Relaxed surfaces of LaNi2Si2 (I4/mmm)

Miller indices refer to the conventional cell with roughly a = 4.1 Å, c = 9.7 Å. A slab's termination, or an adsorbate's site, needn't be the most stable one. Unless it was free, the lattice is the bulk crystal's, which may come from another functional.

A (001) slab (3 La, 6 Ni and 6 Si atoms), relaxed in r2SCAN with the first 5 atoms held:
15
Lattice="4.0966 0 0 0 4.0966 0 0 0 28.8818" pbc="T T F"
La 2.048 2.048 12.672
Si 0 0 13.984
Ni 2.048 0 15.097
Ni 0 2.048 15.097
Si 2.048 2.048 16.21
La 0 0 8.033
Si 2.048 2.048 9.151
Ni 2.048 0 10.247
Ni 0 2.048 10.247
Si 0 0 11.398
La 0 0 17.478
Si 2.048 2.048 18.873
Ni 2.048 0 19.952
Ni 0 2.048 19.952
Si 0 0 20.858

A (105) slab (12 La, 24 Ni and 24 Si atoms), relaxed in r2SCAN:
60
Lattice="4.0966 0 0 0 22.665 0 0 0 26.1627" pbc="T T F"
La 0 0.067 7.938
Si 2.048 2.318 8.244
Si 0 13.619 8.445
Ni 2.048 4.522 8.628
Ni 0 15.785 8.623
Ni 0 2.928 9.071
Ni 2.048 14.174 9.184
Si 2.048 16.518 9.245
Si 0 5.249 9.256
La 0 18.921 9.527
La 2.048 7.665 9.554
Si 2.048 21.28 9.766
Ni 2.048 0.879 10.042
Si 0 9.973 10.149
Ni 0 12.266 10.179
Ni 0 21.782 10.812
Si 0 1.457 10.936
Ni 2.048 10.644 10.855
Si 2.048 12.883 11.1
La 2.048 3.865 11.341
La 0 15.289 11.442
Si 0 6.236 11.571
Si 2.048 17.642 11.586
Ni 2.048 19.967 11.691
Ni 0 8.46 11.871
Ni 2.048 6.785 12.583
Si 2.048 9.123 12.644
Ni 0 18.159 12.574
Si 0 20.472 12.73
La 2.048 0.215 12.984
La 0 11.569 13.178
Si 2.048 13.977 13.433
Si 0 2.661 13.519
Ni 0 4.999 13.579
Ni 2.048 16.29 13.589
Ni 2.048 3.324 14.291
Ni 0 14.482 14.472
Si 2.048 5.548 14.592
Si 0 16.808 14.577
La 2.048 19.16 14.721
La 0 7.919 14.822
Si 0 21.566 15.063
Si 2.048 10.327 15.226
Ni 0 1.14 15.308
Ni 2.048 12.667 15.351
Si 2.048 1.811 16.013
Ni 2.048 22.183 15.984
Ni 0 10.905 16.121
Si 0 13.17 16.397
La 0 4.119 16.608
La 2.048 15.528 16.636
Si 2.048 6.536 16.907
Si 0 17.931 16.918
Ni 0 20.275 16.979
Ni 2.048 8.856 17.092
Ni 0 7.262 17.535
Ni 2.048 18.664 17.54
Si 2.048 20.83 17.718
Si 0 9.467 17.918
La 2.048 11.718 18.225
